Relaxed structures from a DFT study of Co substituting for Ni at the Σ3 (112)[1-10] symmetric tilt grain boundary in CsCl-type NiAl

They can include metastable forms and reference structures, such as a clean host or a free molecule. Learned potentials proposed many of the starting structures, and made any amorphous part.

A periodic cell (Al64CoNi63, net moment 1.5 μB), relaxed in r2SCAN:
128
Lattice="11.455 0 0 0 11.455 0 0 0 11.455" pbc="T T T"
Ni 0 2.854 0.002
Ni 2.867 2.861 0.002
Ni 5.727 2.862 0.002
Ni 8.589 2.861 0.002
Ni 0 5.722 0.002
Ni 2.867 5.723 0.002
Ni 5.728 5.722 0.002
Ni 8.588 5.722 0.002
Ni 0 8.59 0.002
Ni 2.867 8.584 0.002
Ni 5.728 8.583 0.002
Ni 8.589 8.584 0.002
Co 0 11.45 0.002
Ni 2.859 11.45 0.003
Ni 5.728 11.45 0.002
Ni 8.596 11.45 0.002
Al 1.432 1.426 1.433
Al 4.297 1.427 1.434
Al 7.158 1.427 1.434
Al 10.024 1.426 1.434
Al 1.432 4.292 1.434
Al 4.296 4.291 1.435
Al 7.16 4.291 1.435
Al 10.023 4.292 1.434
Al 1.432 7.153 1.434
Al 4.296 7.154 1.435
Al 7.16 7.154 1.435
Al 10.023 7.153 1.434
Al 1.432 10.018 1.434
Al 4.297 10.018 1.434
Al 7.158 10.018 1.434
Al 10.024 10.019 1.434
Ni 0 2.861 2.869
Ni 2.862 2.857 2.864
Ni 5.728 2.858 2.866
Ni 8.593 2.857 2.864
Ni 0 5.723 2.869
Ni 2.864 5.722 2.866
Ni 5.728 5.722 2.867
Ni 8.592 5.722 2.866
Ni 0 8.583 2.869
Ni 2.862 8.588 2.864
Ni 5.728 8.586 2.866
Ni 8.593 8.588 2.864
Ni 2.867 11.45 2.869
Ni 5.728 11.45 2.869
Ni 8.589 11.45 2.869
Ni 0 11.45 2.861
Al 1.432 1.427 4.299
Al 4.296 1.428 4.298
Al 7.16 1.428 4.298
Al 10.023 1.427 4.299
Al 1.433 4.291 4.298
Al 4.296 4.29 4.298
Al 7.16 4.29 4.298
Al 10.022 4.291 4.298
Al 1.433 7.154 4.298
Al 4.296 7.155 4.298
Al 7.16 7.155 4.298
Al 10.022 7.154 4.298
Al 1.432 10.018 4.299
Al 4.296 10.017 4.298
Al 7.159 10.017 4.298
Al 10.023 10.018 4.299
Ni 0 2.862 5.729
Ni 2.864 2.858 5.73
Ni 5.728 2.86 5.73
Ni 8.592 2.858 5.73
Ni 0 5.722 5.73
Ni 2.865 5.722 5.73
Ni 5.728 5.722 5.73
Ni 8.59 5.722 5.73
Ni 0 8.583 5.73
Ni 2.864 8.586 5.73
Ni 5.728 8.585 5.73
Ni 8.591 8.586 5.73
Ni 0 11.45 5.729
Ni 2.868 11.45 5.73
Ni 5.728 11.45 5.73
Ni 8.588 11.45 5.73
Al 1.432 1.427 7.16
Al 4.296 1.428 7.161
Al 7.16 1.428 7.161
Al 10.024 1.427 7.16
Al 1.433 4.291 7.161
Al 4.296 4.29 7.162
Al 7.16 4.29 7.162
Al 10.022 4.291 7.161
Al 1.434 7.154 7.161
Al 4.296 7.154 7.162
Al 7.16 7.155 7.162
Al 10.022 7.154 7.161
Al 1.432 10.018 7.16
Al 4.296 10.017 7.161
Al 7.16 10.017 7.161
Al 10.023 10.018 7.16
Ni 0 2.861 8.591
Ni 2.862 2.857 8.595
Ni 5.728 2.858 8.594
Ni 8.594 2.857 8.595
Ni 0 5.722 8.59
Ni 2.864 5.722 8.594
Ni 5.728 5.722 8.592
Ni 8.592 5.722 8.593
Ni 0 8.584 8.591
Ni 2.862 8.588 8.595
Ni 5.728 8.586 8.593
Ni 8.593 8.588 8.595
Ni 0 11.45 8.598
Ni 2.867 11.45 8.59
Ni 8.589 11.45 8.591
Ni 5.728 11.45 8.59
Al 1.432 1.426 10.026
Al 4.297 1.427 10.025
Al 7.158 1.427 10.025
Al 10.024 1.426 10.026
Al 1.432 4.292 10.025
Al 4.296 4.291 10.024
Al 7.16 4.29 10.024
Al 10.023 4.292 10.025
Al 1.432 7.153 10.025
Al 4.296 7.154 10.024
Al 7.16 7.154 10.024
Al 10.023 7.153 10.025
Al 1.432 10.019 10.026
Al 4.297 10.018 10.025
Al 7.158 10.018 10.025
Al 10.024 10.018 10.026

A periodic cell (Al88CoNi87, net moment 1.3 μB), relaxed in r2SCAN with the first 24 atoms held:
176
Lattice="8.0999 4.9602 0 -8.0999 4.9602 0 0 0 25.9508" pbc="T T T"
Al -1.013 0.835 0
Ni -5.063 3.319 0
Ni -1.013 3.319 0
Ni 3.037 3.319 0
Al -5.063 5.794 0
Al -1.012 5.795 0
Al 3.037 5.795 0
Ni -1.012 8.279 0
Al -3.038 2.48 1.306
Al 1.012 2.48 1.306
Ni -7.088 4.926 1.26
Ni -3.038 4.926 1.26
Ni 1.012 4.926 1.26
Ni 5.063 4.926 1.26
Al -3.037 7.44 1.306
Al 1.012 7.44 1.306
Al -3.038 2.48 24.645
Al 1.012 2.48 24.645
Al -3.037 7.44 24.645
Al 1.012 7.44 24.645
Ni -7.088 4.926 24.691
Ni -3.038 4.926 24.691
Ni 1.012 4.926 24.691
Ni 5.063 4.926 24.691
Ni -1.013 1.648 2.352
Al -5.063 4.138 2.384
Al -1.013 4.137 2.383
Al 3.037 4.137 2.383
Ni -5.064 6.607 2.354
Ni -1.013 6.607 2.353
Ni 3.038 6.607 2.354
Al -1.013 9.099 2.387
Al 1.009 0.828 3.562
Ni -3.036 3.326 3.581
Ni 1.01 3.327 3.581
Ni 5.061 3.325 3.582
Al -3.038 5.789 3.559
Al 1.011 5.789 3.559
Al 5.065 5.788 3.562
Ni 1.013 8.285 3.582
Al -1.013 2.484 4.725
Al 3.035 2.491 4.726
Ni -5.062 4.976 4.732
Ni -1.013 4.97 4.734
Ni 3.035 4.976 4.732
Ni 7.087 4.963 4.749
Al -1.013 7.446 4.723
Al 3.039 7.451 4.726
Ni 1.011 1.673 5.884
Al -3.037 4.146 5.909
Al 1.011 4.146 5.909
Al 5.057 4.145 5.91
Ni -3.04 6.633 5.875
Ni 1.014 6.634 5.875
Ni 5.062 6.634 5.884
Al 1.017 9.106 5.911
Al -1.013 0.826 7.067
Ni -5.055 3.304 7.099
Ni -1.013 3.295 7.091
Ni 3.029 3.304 7.099
Al -5.062 5.789 7.062
Al -1.013 5.788 7.064
Al 3.036 5.789 7.062
Ni -1.013 8.259 7.088
Ni -7.084 4.964 8.237
Ni -3.033 4.962 8.241
Ni 1.007 4.962 8.242
Ni 5.059 4.963 8.237
Al -3.037 7.442 8.246
Al 1.011 7.443 8.247
Al -3.036 2.483 8.25
Al 1.01 2.483 8.25
Ni -1.013 1.646 9.396
Al -5.062 4.138 9.413
Al -1.013 4.147 9.418
Al 3.036 4.138 9.413
Ni -5.068 6.601 9.393
Co -1.013 6.613 9.388
Ni 3.041 6.601 9.393
Al -1.012 9.1 9.412
Al 1.01 0.829 10.591
Ni -3.041 3.316 10.624
Ni 1.015 3.316 10.624
Ni 5.068 3.315 10.614
Al -3.033 5.79 10.59
Al 1.007 5.79 10.59
Al 5.064 5.789 10.591
Ni 1.006 8.275 10.615
Al -1.013 2.492 11.673
Al 3.039 2.48 11.671
Ni -5.067 4.991 11.706
Ni -1.013 5.007 11.72
Ni 3.042 4.991 11.705
Ni 7.087 5.009 11.719
Al -1.013 7.447 11.668
Al 3.034 7.44 11.671
Ni 1.01 1.645 12.975
Al -3.04 4.129 12.976
Al 1.013 4.129 12.976
Al 5.061 4.128 12.974
Ni -3.04 6.604 12.98
Ni 1.01 6.605 12.98
Ni 5.06 6.605 12.975
Al 1.012 9.089 12.975
Ni -5.065 4.997 14.234
Ni -1.014 4.991 14.236
Ni 3.037 4.997 14.233
Ni 7.086 4.992 14.235
Al -1.014 2.479 14.283
Al 3.036 2.483 14.282
Al -1.014 7.438 14.28
Al 3.036 7.444 14.282
Ni -3.039 3.315 15.33
Ni 1.011 3.315 15.33
Ni 5.061 3.316 15.329
Ni 1.01 8.277 15.329
Al 1.011 0.825 15.359
Al -3.039 5.785 15.36
Al 1.011 5.785 15.36
Al 5.062 5.785 15.359
Al -5.064 4.135 16.536
Al -1.014 4.133 16.538
Al 3.037 4.135 16.536
Al -1.014 9.093 16.536
Ni -1.014 1.635 16.559
Ni -5.064 6.598 16.557
Ni -1.014 6.596 16.558
Ni 3.036 6.598 16.557
Al -3.039 2.475 17.701
Al 1.011 2.475 17.701
Ni -7.088 4.951 17.711
Ni -3.038 4.951 17.711
Ni 1.012 4.951 17.711
Ni 5.062 4.951 17.71
Al -3.039 7.435 17.701
Al 1.012 7.435 17.701
Al -1.013 0.819 18.887
Ni -5.063 3.292 18.858
Ni -1.013 3.291 18.859
Ni 3.037 3.292 18.858
Al -5.064 5.78 18.886
Al -1.014 5.779 18.886
Al 3.037 5.78 18.886
Ni -1.013 8.251 18.857
Al -3.039 4.141 20.04
Al 1.012 4.141 20.04
Al 5.062 4.141 20.04
Al 1.011 9.101 20.04
Ni 1.011 1.669 20.068
Ni -3.039 6.63 20.069
Ni 1.012 6.629 20.068
Ni 5.061 6.629 20.068
Al -1.013 2.485 21.226
Al 3.037 2.486 21.225
Ni -5.064 4.97 21.216
Ni -1.014 4.97 21.216
Ni 3.037 4.97 21.216
Ni 7.086 4.97 21.216
Al -1.013 7.446 21.225
Al 3.037 7.446 21.225
Al 1.012 0.827 22.39
Ni -3.038 3.324 22.369
Ni 1.012 3.324 22.369
Ni 5.062 3.324 22.369
Al -3.038 5.787 22.39
Al 1.012 5.787 22.39
Al 5.062 5.787 22.39
Ni 1.012 8.284 22.369
Ni -1.013 1.646 23.597
Al -5.063 4.137 23.567
Al -1.013 4.136 23.567
Al 3.037 4.136 23.567
Ni -5.063 6.606 23.598
Ni -1.013 6.606 23.596
Ni 3.037 6.606 23.597
Al -1.013 9.096 23.567

A periodic cell (Al88CoNi87, net moment 1.4 μB), relaxed in r2SCAN with the first 24 atoms held:
176
Lattice="8.0999 4.9602 0 -8.0999 4.9602 0 0 0 25.9508" pbc="T T T"
Al -1.013 0.835 0
Ni -5.063 3.319 0
Ni -1.013 3.319 0
Ni 3.037 3.319 0
Al -5.063 5.794 0
Al -1.012 5.795 0
Al 3.037 5.795 0
Ni -1.012 8.279 0
Al -3.038 2.48 1.306
Al 1.012 2.48 1.306
Ni -7.088 4.926 1.26
Ni -3.038 4.926 1.26
Ni 1.012 4.926 1.26
Ni 5.063 4.926 1.26
Al -3.037 7.44 1.306
Al 1.012 7.44 1.306
Al -3.038 2.48 24.645
Al 1.012 2.48 24.645
Al -3.037 7.44 24.645
Al 1.012 7.44 24.645
Ni -7.088 4.926 24.691
Ni -3.038 4.926 24.691
Ni 1.012 4.926 24.691
Ni 5.063 4.926 24.691
Ni -1.014 1.647 2.354
Al -5.062 4.137 2.384
Al -1.013 4.137 2.384
Al 3.037 4.138 2.384
Ni -5.063 6.607 2.352
Ni -1.013 6.606 2.353
Ni 3.037 6.607 2.354
Al -1.012 9.098 2.384
Al 1.012 0.83 3.561
Ni -3.038 3.326 3.581
Ni 1.011 3.327 3.583
Ni 5.062 3.326 3.58
Al -3.038 5.788 3.558
Al 1.012 5.79 3.561
Al 5.062 5.79 3.564
Ni 1.014 8.287 3.583
Al -1.015 2.487 4.728
Al 3.036 2.488 4.722
Ni -5.062 4.973 4.733
Ni -1.015 4.973 4.733
Ni 3.035 4.971 4.736
Ni 7.088 4.971 4.736
Al -1.013 7.448 4.722
Al 3.039 7.447 4.728
Ni 1.013 1.676 5.882
Al -3.038 4.141 5.909
Al 1.009 4.148 5.912
Al 5.062 4.142 5.908
Ni -3.038 6.63 5.878
Ni 1.01 6.636 5.882
Ni 5.062 6.622 5.898
Al 1.015 9.108 5.912
Al -1.008 0.825 7.066
Ni -5.062 3.297 7.094
Ni -1.014 3.298 7.095
Ni 3.035 3.297 7.082
Al -5.061 5.786 7.062
Al -1.015 5.786 7.062
Al 3.031 5.785 7.066
Ni -1.011 8.258 7.082
Al 1.013 2.488 8.248
Ni -7.078 4.968 8.247
Ni -3.038 4.953 8.236
Ni 1.002 4.968 8.248
Ni 5.062 4.954 8.241
Al -3.038 7.441 8.242
Al 1.011 7.448 8.248
Al -3.038 2.481 8.252
Ni -1.009 1.65 9.393
Al -5.06 4.142 9.415
Al -1.016 4.142 9.416
Al 3.034 4.143 9.41
Ni -5.057 6.61 9.393
Ni -1.02 6.611 9.394
Ni 3.032 6.609 9.393
Al -1.01 9.103 9.41
Al 1.014 0.833 10.592
Ni -3.038 3.322 10.624
Ni 1.006 3.323 10.622
Co 5.062 3.322 10.596
Al -3.039 5.793 10.59
Al 1.01 5.793 10.592
Al 5.062 5.791 10.589
Ni 1.018 8.283 10.622
Al -1.015 2.488 11.671
Al 3.038 2.491 11.667
Ni -5.063 5 11.718
Ni -1.013 5 11.718
Ni 3.041 4.998 11.713
Ni 7.084 4.998 11.713
Al 3.039 7.448 11.671
Al -1.015 7.452 11.667
Ni 1.005 1.646 12.968
Al -3.039 4.134 12.979
Al 1.011 4.132 12.976
Al 5.062 4.131 12.966
Ni -3.04 6.611 12.966
Ni 1.015 6.606 12.968
Ni 5.06 6.61 12.976
Al 1.012 9.092 12.976
Ni -5.064 4.998 14.236
Ni -1.014 4.999 14.236
Ni 3.036 4.997 14.236
Ni 7.086 4.998 14.236
Al -1.016 2.485 14.282
Al 3.035 2.482 14.281
Al -1.014 7.443 14.281
Al 3.038 7.445 14.283
Ni -3.039 3.318 15.334
Ni 1.011 3.318 15.327
Ni 5.061 3.319 15.327
Ni 1.011 8.278 15.327
Al 1.011 0.828 15.359
Al -3.039 5.789 15.357
Al 1.011 5.788 15.359
Al 5.061 5.788 15.359
Al -5.064 4.137 16.536
Al -1.013 4.137 16.537
Al 3.036 4.136 16.536
Al -1.014 9.096 16.536
Ni -1.014 1.639 16.558
Ni -5.063 6.6 16.558
Ni -1.014 6.6 16.558
Ni 3.036 6.599 16.558
Al -3.038 2.477 17.702
Al 1.012 2.478 17.701
Ni -7.089 4.954 17.711
Ni -3.038 4.954 17.709
Ni 1.013 4.954 17.711
Ni 5.062 4.953 17.71
Al -3.039 7.438 17.7
Al 1.011 7.438 17.7
Al -1.014 0.822 18.886
Ni -5.064 3.294 18.857
Ni -1.013 3.294 18.858
Ni 3.037 3.293 18.858
Al -5.064 5.782 18.886
Al -1.013 5.782 18.886
Al 3.037 5.782 18.886
Ni -1.013 8.254 18.857
Al -3.038 4.143 20.039
Al 1.012 4.143 20.04
Al 5.062 4.143 20.04
Al 1.011 9.103 20.04
Ni 1.011 1.671 20.068
Ni -3.039 6.631 20.067
Ni 1.011 6.631 20.068
Ni 5.061 6.631 20.069
Al -1.013 2.487 21.225
Al 3.037 2.487 21.225
Ni -5.064 4.971 21.216
Ni -1.014 4.971 21.216
Ni 3.036 4.971 21.216
Ni 7.086 4.971 21.216
Al -1.013 7.447 21.225
Al 3.037 7.447 21.225
Al 1.012 0.828 22.39
Ni -3.038 3.325 22.369
Ni 1.012 3.325 22.369
Ni 5.062 3.325 22.369
Al -3.038 5.788 22.39
Al 1.012 5.788 22.39
Al 5.062 5.788 22.39
Ni 1.012 8.285 22.368
Ni -1.013 1.646 23.597
Al -5.063 4.137 23.567
Al -1.013 4.137 23.567
Al 3.037 4.137 23.567
Ni -5.063 6.607 23.597
Ni -1.013 6.606 23.597
Ni 3.037 6.606 23.597
Al -1.013 9.097 23.567

A periodic cell (Al88CoNi87), relaxed in r2SCAN with the first 24 atoms held:
176
Lattice="8.0999 4.9602 0 -8.0999 4.9602 0 0 0 25.9508" pbc="T T T"
Al -1.013 0.835 0
Ni -5.063 3.319 0
Ni -1.013 3.319 0
Ni 3.037 3.319 0
Al -5.063 5.794 0
Al -1.012 5.795 0
Al 3.037 5.795 0
Ni -1.012 8.279 0
Al -3.038 2.48 1.306
Al 1.012 2.48 1.306
Ni -7.088 4.926 1.26
Ni -3.038 4.926 1.26
Ni 1.012 4.926 1.26
Ni 5.063 4.926 1.26
Al -3.037 7.44 1.306
Al 1.012 7.44 1.306
Al -3.038 2.48 24.645
Al 1.012 2.48 24.645
Al -3.037 7.44 24.645
Al 1.012 7.44 24.645
Ni -7.088 4.926 24.691
Ni -3.038 4.926 24.691
Ni 1.012 4.926 24.691
Ni 5.063 4.926 24.691
Ni -1.013 1.647 2.355
Al -5.063 4.137 2.384
Al -1.013 4.137 2.384
Al 3.037 4.137 2.384
Ni -5.063 6.607 2.354
Ni -1.013 6.607 2.354
Ni 3.037 6.607 2.355
Al -1.013 9.097 2.384
Al 1.012 0.829 3.562
Ni -3.038 3.327 3.582
Ni 1.013 3.326 3.582
Ni 5.062 3.327 3.582
Al -3.038 5.79 3.562
Al 1.012 5.789 3.562
Al 5.062 5.79 3.562
Ni 1.012 8.286 3.582
Al -1.013 2.488 4.728
Al 3.037 2.488 4.726
Ni -5.062 4.972 4.735
Ni -1.014 4.972 4.736
Ni 3.037 4.972 4.735
Ni 7.087 4.972 4.735
Al -1.013 7.448 4.726
Al 3.037 7.448 4.727
Ni 1.013 1.672 5.883
Al -3.038 4.145 5.915
Al 1.012 4.144 5.912
Al 5.062 4.145 5.912
Ni -3.038 6.633 5.884
Ni 1.011 6.632 5.883
Ni 5.062 6.634 5.881
Al 1.013 9.104 5.911
Al -1.014 0.822 7.065
Ni -5.063 3.295 7.096
Ni -1.012 3.295 7.097
Ni 3.038 3.294 7.092
Al -5.062 5.781 7.066
Al -1.014 5.782 7.066
Al 3.038 5.782 7.065
Ni -1.013 8.254 7.092
Al -3.038 2.476 8.249
Ni 5.062 4.948 8.248
Ni -7.089 4.953 8.242
Ni 1.013 4.954 8.242
Al -3.038 7.436 8.25
Al 1.013 2.479 8.251
Ni -3.038 4.954 8.254
Al 1.011 7.439 8.251
Ni -1.012 1.64 9.393
Al -5.065 4.137 9.417
Al -1.01 4.137 9.417
Al 3.035 4.137 9.416
Ni -5.062 6.6 9.392
Ni -1.014 6.601 9.392
Ni 3.035 6.6 9.393
Al -1.011 9.097 9.416
Al 1.014 0.832 10.591
Ni -3.038 3.316 10.618
Ni 1.02 3.32 10.631
Ni 5.062 3.326 10.614
Al -3.038 5.793 10.611
Al 1.01 5.792 10.591
Al 5.062 5.792 10.591
Ni 1.005 8.28 10.63
Al -1.014 2.489 11.669
Al 3.055 2.481 11.679
Ni -5.067 4.996 11.718
Ni -1.008 4.996 11.719
Ni 3.038 5.007 11.713
Ni 7.087 5.008 11.713
Al -1.032 7.441 11.679
Al 3.037 7.449 11.669
Ni 1.007 1.649 12.974
Al 1.018 4.134 12.975
Al 5.062 4.119 12.975
Al -3.038 4.15 12.975
Co -3.04 6.618 12.974
Ni 1.013 6.609 12.973
Ni 5.06 6.608 12.973
Al 1.005 9.094 12.975
Ni -5.068 4.994 14.229
Ni -1.01 4.994 14.23
Ni 3.036 5.005 14.235
Ni 7.086 5.005 14.234
Al -1.014 2.487 14.281
Al 3.054 2.479 14.271
Al -1.032 7.439 14.271
Al 3.036 7.447 14.281
Ni -3.039 3.316 15.332
Ni 1.019 3.319 15.319
Ni 5.061 3.325 15.335
Al -3.039 5.792 15.338
Ni 1.004 8.279 15.319
Al 1.013 0.831 15.358
Al 1.009 5.791 15.358
Al 5.062 5.791 15.358
Al -5.066 4.137 16.532
Al -1.011 4.137 16.532
Al 3.035 4.136 16.533
Al -1.011 9.096 16.533
Ni -1.012 1.639 16.557
Ni -5.063 6.6 16.558
Ni -1.015 6.6 16.558
Ni 3.035 6.6 16.557
Al -3.038 2.476 17.7
Al 1.012 2.478 17.698
Ni 5.062 4.947 17.702
Ni -7.089 4.953 17.708
Ni -3.038 4.954 17.697
Ni 1.013 4.953 17.708
Al -3.038 7.436 17.7
Al 1.011 7.439 17.698
Al -1.015 0.822 18.884
Ni -5.063 3.294 18.854
Ni -1.013 3.294 18.854
Ni 3.037 3.294 18.858
Al -5.063 5.781 18.884
Al -1.014 5.781 18.884
Al 3.038 5.782 18.884
Ni -1.013 8.254 18.858
Al -3.038 4.144 20.035
Al 1.011 4.143 20.039
Al 5.062 4.144 20.038
Al 1.012 9.103 20.039
Ni 1.012 1.671 20.067
Ni -3.038 6.632 20.066
Ni 1.011 6.631 20.066
Ni 5.061 6.633 20.069
Al -1.013 2.487 21.223
Al 3.037 2.487 21.224
Ni -5.063 4.971 21.214
Ni -1.014 4.971 21.214
Ni 3.036 4.971 21.214
Ni 7.087 4.971 21.214
Al -1.013 7.447 21.224
Al 3.037 7.447 21.223
Al 1.012 0.828 22.389
Ni -3.038 3.326 22.369
Ni 1.012 3.325 22.368
Ni 5.062 3.326 22.368
Al -3.038 5.789 22.389
Al 1.012 5.788 22.389
Al 5.062 5.789 22.389
Ni 1.012 8.285 22.368
Ni -1.013 1.646 23.596
Al -5.063 4.137 23.566
Al -1.013 4.137 23.566
Al 3.037 4.137 23.567
Ni -5.063 6.607 23.597
Ni -1.013 6.606 23.596
Ni 3.037 6.607 23.596
Al -1.013 9.097 23.566

A periodic cell (Al88CoNi87, net moment 1.5 μB), relaxed in r2SCAN with the first 24 atoms held:
176
Lattice="8.0999 4.9602 0 -8.0999 4.9602 0 0 0 25.9508" pbc="T T T"
Al -1.013 0.835 0
Ni -5.063 3.319 0
Ni -1.013 3.319 0
Ni 3.037 3.319 0
Al -5.063 5.794 0
Al -1.012 5.795 0
Al 3.037 5.795 0
Ni -1.012 8.279 0
Al -3.038 2.48 1.306
Al 1.012 2.48 1.306
Ni -7.088 4.926 1.26
Ni -3.038 4.926 1.26
Ni 1.012 4.926 1.26
Ni 5.063 4.926 1.26
Al -3.037 7.44 1.306
Al 1.012 7.44 1.306
Al -3.038 2.48 24.645
Al 1.012 2.48 24.645
Al -3.037 7.44 24.645
Al 1.012 7.44 24.645
Ni -7.088 4.926 24.691
Ni -3.038 4.926 24.691
Ni 1.012 4.926 24.691
Ni 5.063 4.926 24.691
Ni -1.013 1.647 2.352
Al -5.063 4.137 2.384
Al -1.013 4.137 2.383
Al 3.037 4.137 2.384
Ni -5.063 6.607 2.354
Ni -1.013 6.606 2.354
Ni 3.037 6.607 2.354
Al -1.013 9.097 2.384
Al 1.012 0.828 3.561
Ni -3.037 3.325 3.581
Ni 1.011 3.325 3.581
Ni 5.062 3.325 3.582
Al -3.038 5.788 3.561
Al 1.012 5.788 3.561
Al 5.062 5.788 3.561
Ni 1.012 8.285 3.582
Al -1.013 2.485 4.724
Al 3.037 2.488 4.726
Ni -5.064 4.973 4.736
Ni -1.013 4.97 4.733
Ni 3.037 4.973 4.736
Ni 7.087 4.97 4.734
Al -1.013 7.446 4.726
Al 3.037 7.448 4.727
Ni 1.011 1.671 5.882
Al -3.038 4.143 5.91
Al 1.012 4.143 5.91
Al 5.062 4.142 5.911
Ni -3.038 6.63 5.883
Ni 1.012 6.63 5.883
Ni 5.063 6.631 5.882
Al 1.012 9.102 5.911
Al -1.013 0.817 7.061
Ni -5.061 3.298 7.094
Ni -1.013 3.289 7.091
Ni 3.036 3.298 7.094
Al -5.064 5.785 7.067
Al -1.013 5.778 7.062
Al 3.038 5.785 7.067
Ni -1.013 8.247 7.097
Al -3.037 2.478 8.247
Al 1.011 2.479 8.247
Ni -7.089 4.954 8.24
Ni -3.038 4.954 8.238
Ni 1.012 4.955 8.238
Ni 5.063 4.954 8.24
Al -3.041 7.438 8.25
Al 1.015 7.438 8.251
Ni -1.013 1.631 9.385
Al -5.064 4.144 9.415
Al -1.013 4.134 9.416
Al 3.038 4.144 9.415
Ni -5.072 6.612 9.402
Ni -1.013 6.594 9.389
Ni 3.045 6.612 9.402
Al -1.013 9.092 9.412
Al 1.01 0.828 10.59
Ni -3.038 3.32 10.619
Ni 1.012 3.32 10.62
Ni 5.061 3.321 10.621
Al -3.038 5.789 10.591
Al 1.012 5.789 10.592
Al 5.064 5.788 10.59
Ni 1.014 8.281 10.621
Al -1.014 2.471 11.662
Al 3.039 2.49 11.674
Ni -5.069 5.006 11.717
Ni 3.044 5.005 11.717
Ni 7.088 4.991 11.712
Al -1.013 7.441 11.663
Al 3.035 7.45 11.674
Co -1.013 4.974 11.755
Ni 1.015 1.644 12.975
Al -3.054 4.128 12.979
Al 1.028 4.128 12.979
Al 5.061 4.132 12.976
Ni -3.037 6.605 12.976
Ni 1.008 6.605 12.976
Ni 5.055 6.604 12.976
Al 1.013 9.092 12.976
Ni -5.064 5 14.24
Ni -1.014 5.017 14.222
Ni 3.036 5 14.24
Ni 7.086 5.016 14.23
Al -1.014 2.506 14.271
Al 3.037 2.485 14.285
Al 3.035 7.445 14.285
Al -1.014 7.459 14.276
Ni -3.042 3.32 15.335
Ni 1.015 3.32 15.335
Ni 5.061 3.323 15.327
Ni 1.011 8.283 15.327
Al 1.011 0.833 15.36
Al -3.038 5.793 15.361
Al 1.011 5.793 15.361
Al 5.062 5.793 15.36
Ni -1.014 1.65 16.549
Al -5.065 4.138 16.539
Al -1.013 4.144 16.535
Al 3.039 4.138 16.539
Al -1.014 9.104 16.533
Ni -5.064 6.6 16.562
Ni -1.014 6.606 16.551
Ni 3.036 6.6 16.563
Al -3.038 2.482 17.704
Al 1.011 2.482 17.703
Ni -7.089 4.958 17.71
Ni -3.04 4.957 17.709
Ni 1.014 4.957 17.71
Ni 5.063 4.958 17.71
Al -3.037 7.442 17.701
Al 1.01 7.442 17.701
Al -1.013 0.827 18.884
Ni -5.064 3.296 18.86
Ni -1.013 3.3 18.857
Ni 3.037 3.296 18.86
Al -5.064 5.784 18.888
Al -1.013 5.786 18.884
Al 3.037 5.784 18.888
Ni -1.013 8.259 18.855
Al -3.038 4.146 20.04
Al 1.011 4.145 20.04
Al 5.063 4.146 20.04
Al 1.011 9.106 20.04
Ni 1.011 1.673 20.07
Ni -3.039 6.634 20.068
Ni 1.011 6.634 20.068
Ni 5.061 6.633 20.07
Al -1.013 2.489 21.224
Al 3.037 2.488 21.226
Ni -5.064 4.972 21.216
Ni -1.014 4.974 21.215
Ni 3.036 4.972 21.216
Ni 7.086 4.974 21.215
Al -1.013 7.45 21.224
Al 3.037 7.448 21.226
Al 1.012 0.829 22.39
Ni -3.038 3.326 22.369
Ni 1.013 3.326 22.369
Ni 5.062 3.326 22.369
Al -3.038 5.789 22.39
Al 1.012 5.789 22.39
Al 5.062 5.789 22.39
Ni 1.012 8.286 22.369
Ni -1.013 1.647 23.597
Al -5.063 4.137 23.567
Al -1.013 4.138 23.566
Al 3.037 4.137 23.567
Ni -5.063 6.607 23.598
Ni -1.013 6.607 23.596
Ni 3.037 6.607 23.597
Al -1.013 9.098 23.566
